Relaxed point defects in BiInO3 (Pna21)

Each is one defect in a periodic cell, named by the atoms that it adds and removes. Nearby atoms may have rearranged, and its site needn't be the most stable one. Unless it was free, the lattice is the bulk crystal's, which may come from another functional.

One interstitial Na atom (Bi16In16NaO48, charge +1), loosely relaxed in r2SCAN:
81
Lattice="0 -11.2497 0 5.9644 -5.6249 8.4362 -5.9644 -5.6249 8.4362" pbc="T T T"
In -0.012 -8.439 0.211
In -0.005 -2.828 0.205
O -0.286 -9.021 2.261
O -0.284 -3.429 2.265
Bi 0.358 -5.586 2.547
Bi 0.331 -11.201 2.586
O -1.247 -6.756 3.731
O 1.756 -12.932 3.775
O 1.751 -7.307 3.765
O -1.177 -12.422 3.864
In -2.979 -5.627 4.449
In 0.053 -14.07 4.502
In 2.957 -11.257 4.488
O 0.969 -10.329 4.523
In 0.028 -8.403 4.475
In 2.978 -5.591 4.452
O 0.969 -4.741 4.509
O -1.964 -3.746 4.535
In -2.765 -11.253 4.598
O -1.949 -9.299 4.561
O -2.719 -6.303 6.44
O 3.26 -11.88 6.501
O 0.315 -7.776 6.5
O 3.259 -6.266 6.456
O 0.281 -13.489 6.555
O -2.623 -11.888 6.585
Bi -3.328 -14.029 6.818
Bi 2.618 -14.035 6.813
Bi -3.345 -8.483 6.759
Bi 2.609 -8.426 6.815
Bi -0.376 -5.627 6.841
Bi -0.304 -11.284 6.897
O -4.799 -15.72 7.848
O 4.24 -15.18 7.94
O -4.726 -10.166 8.005
O -1.71 -9.585 7.997
O 4.219 -9.55 8.01
O 1.248 -15.804 8.061
O -1.778 -15.228 8.108
O 1.259 -10.115 8.06
In -3.2 -16.903 8.483
In 3.05 -16.87 8.62
O 5.03 -6.534 8.648
In 0.032 -14.092 8.727
O 2.04 -13.15 8.749
O 5.001 -12.142 8.716
In -2.968 -11.24 8.702
In 3.001 -11.236 8.693
In -0.003 -8.426 8.685
O -3.979 -7.587 8.7
O 2.014 -7.504 8.74
O -1.09 -6.586 8.686
O -3.953 -13.166 8.775
O -0.95 -12.178 8.809
Na -1.449 -16.483 10.366
O -3.471 -16.179 10.593
O 2.964 -16.348 10.737
O -0.124 -14.769 10.723
O -3.269 -10.61 10.718
O 2.733 -10.614 10.725
O -0.261 -9.016 10.728
Bi -2.691 -13.945 11.017
Bi 0.384 -11.201 11.029
Bi 3.43 -8.476 11.05
Bi -2.601 -8.43 11.013
Bi 0.891 -16.97 11.112
Bi 3.393 -14.038 11.055
O -1.224 -17.935 12.151
O 1.747 -12.919 12.213
O -1.254 -12.359 12.195
O 1.852 -18.564 12.361
In 0.016 -14.095 12.815
In -0.008 -19.639 12.907
O -2.005 -14.994 12.867
O 1.197 -15.947 12.974
O 0.982 -10.302 12.962
O -2.003 -9.31 12.954
O 0.33 -18.998 14.922
O 0.299 -13.487 14.859
Bi -0.39 -11.305 15.107
Bi -0.364 -16.868 15.234

One interstitial Na atom (Bi16In16NaO48, charge -1), loosely relaxed in r2SCAN:
81
Lattice="0 -11.2497 0 5.9644 -5.6249 8.4362 -5.9644 -5.6249 8.4362" pbc="T T T"
In -0.099 -8.502 0.239
In 0.008 -2.808 0.284
O -0.708 -9.103 2.247
O -0.254 -3.423 2.312
Bi 0.407 -11.156 2.479
Bi 0.39 -5.614 2.59
O -1.232 -12.33 3.76
O 1.639 -7.313 3.781
O -1.214 -6.71 3.765
O 1.85 -13.053 4.042
In 0.016 -14.032 4.465
In -2.974 -11.261 4.485
In 3.019 -11.264 4.528
O 1.013 -10.298 4.486
In -0.105 -8.444 4.477
In 2.975 -5.665 4.489
In -2.859 -5.612 4.535
O 1.012 -4.719 4.523
O -2.091 -9.31 4.589
O -1.967 -3.677 4.568
O 0.256 -13.456 6.522
O -2.706 -11.872 6.508
O 0.307 -7.844 6.495
O -2.633 -6.333 6.521
O 3.285 -6.319 6.523
O 3.27 -11.927 6.56
Bi 2.602 -14.062 6.738
Bi -3.389 -8.453 6.748
Bi -3.336 -14.093 6.845
Bi -0.363 -11.271 6.801
Bi 2.678 -8.517 6.778
Bi -0.288 -5.701 6.812
O 4.188 -15.221 7.924
O -4.652 -15.751 8.015
O 1.247 -15.817 8.016
O -1.741 -15.227 8.049
O 1.237 -10.199 8.04
O -1.712 -9.556 7.955
O -4.763 -10.159 8.052
O 4.222 -9.582 8.076
In -2.922 -16.995 8.638
In -2.999 -11.174 8.631
In 2.987 -16.908 8.684
In 0.017 -14.115 8.665
O 2.024 -13.203 8.735
O -0.992 -12.181 8.673
In 2.977 -11.292 8.72
In 0.046 -8.488 8.712
O -3.94 -7.602 8.72
O -0.889 -6.577 8.728
O -3.964 -13.132 8.787
O 4.986 -12.173 8.788
O 2.051 -7.584 8.796
O 5.012 -6.505 8.782
O -3.041 -16.799 10.738
O 2.632 -16.286 10.72
Bi -3.558 -14.502 10.7
Na -1.593 -12.675 10.654
O -3.122 -10.731 10.732
O -0.054 -14.54 10.755
O 2.72 -10.618 10.764
O -0.208 -9.015 10.783
Bi 3.136 -14.106 11.044
Bi 3.361 -8.389 11.046
Bi 0.339 -16.764 11.056
Bi 0.551 -11.113 11.237
Bi -2.571 -8.385 11.158
O 1.769 -18.536 12.234
O -1.197 -18.027 12.341
O 1.723 -12.833 12.457
O -1.039 -12.133 12.66
In -0.122 -14.063 12.934
In 0.046 -19.618 12.979
O 0.993 -15.936 12.999
O -1.944 -9.363 13.042
O 1.151 -10.183 13.074
O -1.949 -15.074 13.34
O 0.326 -19.048 15.008
O 0.246 -13.479 15.005
Bi -0.395 -11.33 15.164
Bi -0.393 -16.861 15.27

One interstitial Na atom (Bi16In16NaO48, atomic moments summing to 0.8 μB), relaxed in r2SCAN:
81
Lattice="0 -11.2497 0 5.9644 -5.6249 8.4362 -5.9644 -5.6249 8.4362" pbc="T T T"
In -0.008 -8.477 0.273
In -0.02 -2.845 0.26
O -0.394 -9.105 2.302
O -0.285 -3.451 2.299
Bi 0.375 -11.309 2.587
Bi 0.418 -5.623 2.596
O -1.229 -12.355 3.779
O -1.19 -6.733 3.778
O 1.73 -13.021 3.866
O 1.721 -7.261 3.856
In 0.005 -14.081 4.505
In -3.005 -11.241 4.463
O 1.008 -10.364 4.517
In -0.025 -8.445 4.491
In -2.85 -5.628 4.528
O 1.004 -4.716 4.532
In 2.985 -11.393 4.562
O -2.024 -9.325 4.562
In 2.982 -5.605 4.55
O -1.977 -3.687 4.569
O 0.28 -13.451 6.53
O -2.707 -11.866 6.466
O 0.337 -7.856 6.513
O -2.64 -6.331 6.513
O 3.255 -11.957 6.571
O 3.28 -6.235 6.577
Bi -3.405 -8.437 6.717
Bi -0.361 -11.272 6.767
Bi 2.622 -8.451 6.832
Bi -3.333 -14.082 6.878
Bi 2.613 -14.109 6.862
Bi -0.294 -5.671 6.861
O -1.747 -9.536 7.923
O -1.706 -15.262 8.015
O -4.795 -10.161 7.996
O 1.252 -10.163 8.007
O 4.214 -9.606 8.034
O -4.655 -15.753 8.079
O 1.246 -15.79 8.073
O 4.208 -15.19 8.06
In -3.04 -11.158 8.55
In -2.95 -16.986 8.64
O -1 -12.153 8.644
In 2.993 -16.896 8.745
In -0.016 -14.081 8.697
In 2.979 -11.279 8.711
In 0.01 -8.5 8.707
O -3.975 -7.606 8.688
O -0.911 -6.586 8.745
O 2.003 -13.185 8.786
O -3.925 -13.119 8.794
O 4.992 -12.183 8.781
O 2.03 -7.568 8.779
O 4.998 -6.542 8.797
Na -1.753 -12.412 10.59
O -3.054 -16.788 10.723
O -0.222 -14.571 10.748
O -3.169 -10.647 10.687
O 2.665 -16.24 10.754
O 2.743 -10.629 10.758
O -0.233 -9.048 10.766
Bi -3.228 -14.56 11.047
Bi 3.306 -14.079 11.04
Bi 0.303 -16.781 11.069
Bi -2.573 -8.43 11.073
Bi 3.363 -8.42 11.058
Bi 0.579 -11.153 11.209
O 1.755 -18.537 12.227
O -1.183 -18.012 12.346
O 1.771 -12.89 12.345
O -1.056 -12.122 12.615
In -0.131 -14.04 12.881
In 0.04 -19.644 12.962
O 0.946 -15.913 12.995
O -2.107 -15.06 12.962
O -1.986 -9.315 13.015
O 1.151 -10.223 13.052
O 0.326 -19.077 15.004
O 0.198 -13.474 14.954
Bi -0.391 -11.324 15.227
Bi -0.393 -16.912 15.263
